Relaxed structures from a DFT study of the reaction SiH3Cl(g) → SiH3* + Cl* (dissociative adsorption; the two halves go to facing atoms of two dimer rows) at whichever two nearby dimer atoms give the lowest path (bare Si and bare Si) on clean Si(001)-2×1

They can include metastable forms and reference structures, such as a clean host or a free molecule. Learned potentials proposed many of the starting structures, and made any amorphous part.

A slab (ClH35Si113), relaxed in r2SCAN+rVV10 with the first 64 atoms held:
149
Lattice="15.3748 0 0 0 15.3748 0 0 0 25" pbc="T T F"
H 1.922 0.789 6
H 5.766 0.789 6
H 9.609 0.789 6
H 13.453 0.789 6
H 1.922 3.055 6
H 5.766 3.055 6
H 9.609 3.055 6
H 13.453 3.055 6
H 1.922 4.633 6
H 5.766 4.633 6
H 9.609 4.633 6
H 13.453 4.633 6
H 1.922 6.899 6
H 5.766 6.899 6
H 9.609 6.899 6
H 13.453 6.899 6
H 1.922 8.476 6
H 5.766 8.476 6
H 9.609 8.476 6
H 13.453 8.476 6
H 1.922 10.742 6
H 5.766 10.742 6
H 9.609 10.742 6
H 13.453 10.742 6
H 1.922 12.32 6
H 5.766 12.32 6
H 9.609 12.32 6
H 13.453 12.32 6
H 1.922 14.586 6
H 5.766 14.586 6
H 9.609 14.586 6
H 13.453 14.586 6
Si 1.922 1.922 6.968
Si 5.766 1.922 6.968
Si 9.609 1.922 6.968
Si 13.453 1.922 6.968
Si 1.922 5.766 6.968
Si 5.766 5.766 6.968
Si 9.609 5.766 6.968
Si 13.453 5.766 6.968
Si 1.922 9.609 6.968
Si 5.766 9.609 6.968
Si 9.609 9.609 6.968
Si 13.453 9.609 6.968
Si 1.922 13.453 6.968
Si 5.766 13.453 6.968
Si 9.609 13.453 6.968
Si 13.453 13.453 6.968
Si 0 1.922 8.327
Si 3.844 1.922 8.327
Si 7.687 1.922 8.327
Si 11.531 1.922 8.327
Si 0 5.766 8.327
Si 3.844 5.766 8.327
Si 7.687 5.766 8.327
Si 11.531 5.766 8.327
Si 0 9.609 8.327
Si 3.844 9.609 8.327
Si 7.687 9.609 8.327
Si 11.531 9.609 8.327
Si 0 13.453 8.327
Si 3.844 13.453 8.327
Si 7.687 13.453 8.327
Si 11.531 13.453 8.327
Si 3.86 0 9.687
Si 7.623 0 9.682
Si 11.546 0 9.688
Si 15.31 0 9.683
Si 3.904 3.842 9.678
Si 7.674 3.843 9.686
Si 11.591 3.844 9.687
Si 15.355 3.843 9.686
Si 3.859 7.687 9.684
Si 7.628 7.687 9.678
Si 11.559 7.687 9.68
Si 15.312 7.687 9.682
Si 3.904 11.533 9.678
Si 7.674 11.532 9.686
Si 11.591 11.531 9.687
Si 15.355 11.532 9.686
Si 1.89 0 10.942
Si 9.575 0 10.943
Si 1.951 3.843 10.939
Si 1.891 7.687 10.942
Si 9.589 7.687 10.925
Si 1.951 11.532 10.939
Si 9.636 3.847 10.954
Si 9.636 11.528 10.955
Si 5.739 0 11.144
Si 13.424 0 11.145
Si 5.791 3.836 11.131
Si 13.48 3.844 11.146
Si 5.741 7.687 11.132
Si 13.43 7.687 11.146
Si 5.791 11.538 11.131
Si 13.48 11.53 11.146
Si 1.924 1.923 12.268
Si 9.609 1.919 12.276
Si 1.923 5.764 12.267
Si 9.642 5.779 12.259
Si 1.924 9.611 12.266
Si 9.643 9.596 12.258
Si 1.924 13.452 12.268
Si 9.609 13.456 12.277
Si 5.751 5.759 12.53
Si 5.75 9.615 12.53
Si 5.768 1.923 12.553
Si 13.455 1.921 12.556
Si 13.451 5.764 12.555
Si 13.451 9.611 12.556
Si 5.768 13.451 12.552
Si 13.455 13.454 12.556
Si 7.791 5.804 13.747
Si 7.791 9.57 13.747
Si 0.111 1.815 13.807
Si 7.793 1.806 13.815
Si 3.74 2.032 13.802
Si 11.426 2.022 13.812
Si 3.737 5.655 13.803
Si 11.415 5.703 13.797
Si 0.108 5.872 13.802
Si 0.109 9.502 13.802
Si 3.737 9.721 13.802
Si 11.415 9.673 13.797
Si 3.74 13.343 13.803
Si 11.427 13.354 13.813
Si 0.111 13.558 13.807
Si 7.792 13.568 13.815
Si 2.866 0 14.539
Si 0.996 3.845 14.54
Si 8.72 3.814 14.538
Si 2.859 7.688 14.534
Si 0.996 11.528 14.54
Si 8.719 11.559 14.538
Si 10.529 0.001 14.552
Si 10.857 7.688 14.948
Si 8.449 7.687 15.005
Si 10.93 3.861 15.237
Si 10.929 11.515 15.237
Si 0.643 -0.001 15.261
Si 8.302 0 15.28
Si 3.222 3.843 15.267
Si 0.637 7.687 15.258
Si 3.223 11.532 15.268
Cl 11.557 7.687 16.909
H 6.08 7.685 17.071
Si 7.565 7.69 17.167
H 8.01 6.478 17.898
H 8.002 8.911 17.889

A slab (ClH35Si113), relaxed in r2SCAN+rVV10 with the first 64 atoms held:
149
Lattice="15.3748 0 0 0 15.3748 0 0 0 25" pbc="T T F"
H 1.922 0.789 6
H 5.766 0.789 6
H 9.609 0.789 6
H 13.453 0.789 6
H 1.922 3.055 6
H 5.766 3.055 6
H 9.609 3.055 6
H 13.453 3.055 6
H 1.922 4.633 6
H 5.766 4.633 6
H 9.609 4.633 6
H 13.453 4.633 6
H 1.922 6.899 6
H 5.766 6.899 6
H 9.609 6.899 6
H 13.453 6.899 6
H 1.922 8.476 6
H 5.766 8.476 6
H 9.609 8.476 6
H 13.453 8.476 6
H 1.922 10.742 6
H 5.766 10.742 6
H 9.609 10.742 6
H 13.453 10.742 6
H 1.922 12.32 6
H 5.766 12.32 6
H 9.609 12.32 6
H 13.453 12.32 6
H 1.922 14.586 6
H 5.766 14.586 6
H 9.609 14.586 6
H 13.453 14.586 6
Si 1.922 1.922 6.968
Si 5.766 1.922 6.968
Si 9.609 1.922 6.968
Si 13.453 1.922 6.968
Si 1.922 5.766 6.968
Si 5.766 5.766 6.968
Si 9.609 5.766 6.968
Si 13.453 5.766 6.968
Si 1.922 9.609 6.968
Si 5.766 9.609 6.968
Si 9.609 9.609 6.968
Si 13.453 9.609 6.968
Si 1.922 13.453 6.968
Si 5.766 13.453 6.968
Si 9.609 13.453 6.968
Si 13.453 13.453 6.968
Si 0 1.922 8.327
Si 3.844 1.922 8.327
Si 7.687 1.922 8.327
Si 11.531 1.922 8.327
Si 0 5.766 8.327
Si 3.844 5.766 8.327
Si 7.687 5.766 8.327
Si 11.531 5.766 8.327
Si 0 9.609 8.327
Si 3.844 9.609 8.327
Si 7.687 9.609 8.327
Si 11.531 9.609 8.327
Si 0 13.453 8.327
Si 3.844 13.453 8.327
Si 7.687 13.453 8.327
Si 11.531 13.453 8.327
Si 3.861 0 9.687
Si 7.623 0 9.682
Si 11.546 0 9.688
Si 15.311 0 9.682
Si 3.903 3.842 9.679
Si 7.673 3.843 9.686
Si 11.589 3.844 9.688
Si 15.354 3.843 9.686
Si 3.859 7.687 9.685
Si 7.63 7.687 9.678
Si 11.561 7.687 9.678
Si 15.313 7.687 9.682
Si 3.902 11.533 9.679
Si 7.673 11.532 9.686
Si 11.589 11.53 9.688
Si 15.354 11.532 9.686
Si 1.89 0 10.941
Si 9.574 0 10.943
Si 1.95 3.843 10.94
Si 1.891 7.687 10.943
Si 9.592 7.687 10.923
Si 1.95 11.532 10.94
Si 9.634 3.848 10.956
Si 9.634 11.527 10.956
Si 5.739 0 11.145
Si 13.426 0 11.143
Si 5.79 3.836 11.131
Si 13.479 3.845 11.147
Si 5.742 7.687 11.133
Si 13.433 7.687 11.144
Si 5.79 11.539 11.131
Si 13.479 11.53 11.147
Si 1.924 1.922 12.268
Si 9.608 1.919 12.278
Si 1.923 5.764 12.269
Si 9.647 5.782 12.258
Si 1.923 9.611 12.268
Si 9.647 9.593 12.257
Si 1.924 13.452 12.268
Si 9.608 13.456 12.279
Si 5.751 5.758 12.529
Si 5.75 9.616 12.529
Si 5.768 1.923 12.554
Si 13.458 1.919 12.554
Si 13.45 5.765 12.555
Si 13.45 9.609 12.556
Si 5.768 13.451 12.553
Si 13.458 13.456 12.553
Si 7.794 5.793 13.745
Si 7.793 9.581 13.745
Si 0.112 1.813 13.807
Si 7.792 1.805 13.819
Si 3.74 2.032 13.803
Si 11.43 2.017 13.808
Si 3.738 5.654 13.803
Si 11.415 5.719 13.797
Si 0.107 5.871 13.803
Si 0.107 9.502 13.803
Si 3.738 9.722 13.803
Si 11.415 9.656 13.796
Si 3.74 13.343 13.804
Si 11.43 13.36 13.809
Si 0.112 13.56 13.807
Si 7.792 13.57 13.819
Si 2.865 0 14.539
Si 0.996 3.844 14.539
Si 8.728 3.808 14.54
Si 2.864 7.688 14.534
Si 0.996 11.529 14.539
Si 8.727 11.565 14.54
Si 10.528 0.001 14.552
Si 8.489 7.687 14.968
Si 10.89 7.688 14.996
Si 10.94 3.862 15.223
Si 10.939 11.513 15.221
Si 0.643 -0.001 15.264
Si 8.301 0 15.284
Si 3.221 3.843 15.268
Si 0.642 7.686 15.256
Si 3.221 11.532 15.268
Cl 7.693 7.686 16.892
Si 11.585 7.697 17.231
H 13.071 7.722 17.268
H 11.096 6.475 17.916
H 11.054 8.9 17.917

A slab (ClH35Si113), relaxed in r2SCAN+rVV10 with the first 64 atoms held:
149
Lattice="15.3748 0 0 0 15.3748 0 0 0 25" pbc="T T F"
H 1.922 0.789 6
H 5.766 0.789 6
H 9.609 0.789 6
H 13.453 0.789 6
H 1.922 3.055 6
H 5.766 3.055 6
H 9.609 3.055 6
H 13.453 3.055 6
H 1.922 4.633 6
H 5.766 4.633 6
H 9.609 4.633 6
H 13.453 4.633 6
H 1.922 6.899 6
H 5.766 6.899 6
H 9.609 6.899 6
H 13.453 6.899 6
H 1.922 8.476 6
H 5.766 8.476 6
H 9.609 8.476 6
H 13.453 8.476 6
H 1.922 10.742 6
H 5.766 10.742 6
H 9.609 10.742 6
H 13.453 10.742 6
H 1.922 12.32 6
H 5.766 12.32 6
H 9.609 12.32 6
H 13.453 12.32 6
H 1.922 14.586 6
H 5.766 14.586 6
H 9.609 14.586 6
H 13.453 14.586 6
Si 1.922 1.922 6.968
Si 5.766 1.922 6.968
Si 9.609 1.922 6.968
Si 13.453 1.922 6.968
Si 1.922 5.766 6.968
Si 5.766 5.766 6.968
Si 9.609 5.766 6.968
Si 13.453 5.766 6.968
Si 1.922 9.609 6.968
Si 5.766 9.609 6.968
Si 9.609 9.609 6.968
Si 13.453 9.609 6.968
Si 1.922 13.453 6.968
Si 5.766 13.453 6.968
Si 9.609 13.453 6.968
Si 13.453 13.453 6.968
Si 0 1.922 8.327
Si 3.844 1.922 8.327
Si 7.687 1.922 8.327
Si 11.531 1.922 8.327
Si 0 5.766 8.327
Si 3.844 5.766 8.327
Si 7.687 5.766 8.327
Si 11.531 5.766 8.327
Si 0 9.609 8.327
Si 3.844 9.609 8.327
Si 7.687 9.609 8.327
Si 11.531 9.609 8.327
Si 0 13.453 8.327
Si 3.844 13.453 8.327
Si 7.687 13.453 8.327
Si 11.531 13.453 8.327
Si 3.862 0 9.689
Si 7.623 0 9.684
Si 11.545 0 9.686
Si 15.311 0 9.681
Si 3.905 3.842 9.68
Si 7.672 3.842 9.687
Si 11.59 3.845 9.686
Si 15.357 3.843 9.684
Si 3.858 7.687 9.685
Si 7.627 7.687 9.678
Si 11.558 7.687 9.679
Si 15.312 7.687 9.681
Si 3.904 11.533 9.68
Si 7.672 11.532 9.687
Si 11.59 11.53 9.686
Si 15.357 11.531 9.684
Si 1.89 0 10.94
Si 9.576 0 10.944
Si 1.952 3.844 10.94
Si 1.89 7.687 10.943
Si 9.587 7.687 10.924
Si 1.952 11.531 10.94
Si 9.635 3.847 10.954
Si 9.635 11.528 10.953
Si 5.74 0 11.149
Si 13.424 0 11.14
Si 5.791 3.834 11.136
Si 13.481 3.846 11.141
Si 5.74 7.687 11.135
Si 13.431 7.687 11.143
Si 5.79 11.54 11.136
Si 13.481 11.529 11.141
Si 1.922 1.922 12.266
Si 9.612 1.919 12.276
Si 1.92 5.764 12.27
Si 9.64 5.779 12.257
Si 1.92 9.611 12.269
Si 9.64 9.596 12.257
Si 1.922 13.452 12.267
Si 9.612 13.455 12.277
Si 13.456 1.923 12.546
Si 5.75 5.759 12.534
Si 5.75 9.616 12.534
Si 13.456 13.452 12.546
Si 5.769 1.921 12.562
Si 13.451 5.764 12.551
Si 13.451 9.611 12.551
Si 5.769 13.454 12.561
Si 7.793 9.571 13.75
Si 0.106 1.816 13.801
Si 7.801 1.804 13.821
Si 3.734 2.028 13.807
Si 11.434 2.026 13.806
Si 3.735 5.655 13.805
Si 11.416 5.704 13.79
Si 7.793 5.802 13.751
Si 0.103 5.872 13.805
Si 0.104 9.502 13.804
Si 3.735 9.722 13.805
Si 11.416 9.672 13.79
Si 3.734 13.348 13.807
Si 11.433 13.348 13.807
Si 0.106 13.558 13.801
Si 7.8 13.569 13.821
Si 2.838 0.001 14.538
Si 10.557 0 14.55
Si 0.989 3.845 14.539
Si 8.729 3.814 14.54
Si 2.855 7.688 14.535
Si 0.99 11.529 14.54
Si 8.728 11.559 14.539
Si 10.862 7.688 14.943
Si 8.454 7.687 15.006
Si 10.942 3.864 15.234
Si 10.94 11.512 15.236
Si 0.615 -0.001 15.263
Si 8.333 -0.001 15.28
Si 3.214 3.843 15.268
Si 0.633 7.687 15.26
Si 3.215 11.534 15.268
Cl 11.581 7.689 16.897
H 6.086 7.682 17.072
Si 7.57 7.688 17.169
H 8.016 6.476 17.9
H 8.006 8.908 17.893

A slab (ClH35Si113), relaxed in r2SCAN+rVV10 with the first 64 atoms held:
149
Lattice="15.3748 0 0 0 15.3748 0 0 0 25" pbc="T T F"
H 1.922 0.789 6
H 5.766 0.789 6
H 9.609 0.789 6
H 13.453 0.789 6
H 1.922 3.055 6
H 5.766 3.055 6
H 9.609 3.055 6
H 13.453 3.055 6
H 1.922 4.633 6
H 5.766 4.633 6
H 9.609 4.633 6
H 13.453 4.633 6
H 1.922 6.899 6
H 5.766 6.899 6
H 9.609 6.899 6
H 13.453 6.899 6
H 1.922 8.476 6
H 5.766 8.476 6
H 9.609 8.476 6
H 13.453 8.476 6
H 1.922 10.742 6
H 5.766 10.742 6
H 9.609 10.742 6
H 13.453 10.742 6
H 1.922 12.32 6
H 5.766 12.32 6
H 9.609 12.32 6
H 13.453 12.32 6
H 1.922 14.586 6
H 5.766 14.586 6
H 9.609 14.586 6
H 13.453 14.586 6
Si 1.922 1.922 6.968
Si 5.766 1.922 6.968
Si 9.609 1.922 6.968
Si 13.453 1.922 6.968
Si 1.922 5.766 6.968
Si 5.766 5.766 6.968
Si 9.609 5.766 6.968
Si 13.453 5.766 6.968
Si 1.922 9.609 6.968
Si 5.766 9.609 6.968
Si 9.609 9.609 6.968
Si 13.453 9.609 6.968
Si 1.922 13.453 6.968
Si 5.766 13.453 6.968
Si 9.609 13.453 6.968
Si 13.453 13.453 6.968
Si 0 1.922 8.327
Si 3.844 1.922 8.327
Si 7.687 1.922 8.327
Si 11.531 1.922 8.327
Si 0 5.766 8.327
Si 3.844 5.766 8.327
Si 7.687 5.766 8.327
Si 11.531 5.766 8.327
Si 0 9.609 8.327
Si 3.844 9.609 8.327
Si 7.687 9.609 8.327
Si 11.531 9.609 8.327
Si 0 13.453 8.327
Si 3.844 13.453 8.327
Si 7.687 13.453 8.327
Si 11.531 13.453 8.327
Si 3.86 0 9.687
Si 7.623 0 9.682
Si 11.546 0 9.688
Si 15.31 0 9.683
Si 3.904 3.842 9.679
Si 7.674 3.843 9.685
Si 11.591 3.844 9.687
Si 15.356 3.843 9.686
Si 3.859 7.687 9.684
Si 7.628 7.687 9.678
Si 11.558 7.687 9.68
Si 15.312 7.688 9.682
Si 3.904 11.533 9.678
Si 7.674 11.532 9.686
Si 11.59 11.53 9.688
Si 15.355 11.532 9.686
Si 1.89 0 10.942
Si 9.575 0 10.943
Si 1.951 3.842 10.939
Si 1.891 7.686 10.941
Si 9.588 7.688 10.926
Si 1.951 11.532 10.937
Si 9.636 3.847 10.954
Si 9.636 11.527 10.956
Si 5.739 0 11.144
Si 13.424 -0.001 11.146
Si 5.791 3.836 11.131
Si 13.481 3.844 11.146
Si 5.74 7.687 11.132
Si 13.43 7.688 11.145
Si 5.791 11.538 11.131
Si 13.479 11.531 11.146
Si 1.923 1.922 12.268
Si 9.609 1.919 12.276
Si 1.922 5.763 12.268
Si 9.642 5.779 12.258
Si 1.924 9.611 12.264
Si 9.642 9.595 12.261
Si 1.924 13.451 12.268
Si 9.609 13.456 12.278
Si 5.751 5.759 12.53
Si 5.75 9.615 12.53
Si 5.769 1.924 12.553
Si 13.456 1.92 12.556
Si 13.452 5.764 12.554
Si 13.451 9.612 12.556
Si 5.767 13.452 12.551
Si 13.454 13.454 12.557
Si 7.792 5.805 13.747
Si 7.789 9.57 13.75
Si 0.112 1.814 13.808
Si 7.793 1.808 13.816
Si 3.74 2.033 13.802
Si 11.427 2.021 13.812
Si 3.737 5.655 13.802
Si 11.416 5.703 13.794
Si 0.107 5.87 13.803
Si 0.11 9.502 13.799
Si 3.736 9.723 13.801
Si 11.415 9.674 13.799
Si 3.74 13.342 13.802
Si 11.425 13.354 13.815
Si 0.112 13.559 13.806
Si 7.79 13.57 13.814
Si 2.866 0 14.536
Si 0.996 3.844 14.542
Si 8.721 3.817 14.54
Si 2.858 7.689 14.53
Si 0.997 11.528 14.538
Si 8.715 11.561 14.538
Si 10.528 0.001 14.552
Si 10.859 7.687 14.946
Si 8.451 7.687 15.005
Si 10.932 3.862 15.236
Si 10.923 11.516 15.24
Si 8.3 0.001 15.281
Si 3.223 3.844 15.268
Si 0.637 7.687 15.255
Si 3.222 11.532 15.269
Si 0.645 15.373 15.262
Cl 11.553 7.683 16.909
H 6.127 7.663 17.13
Si 7.613 7.649 17.185
H 8.063 6.406 17.861
H 8.085 8.837 17.937
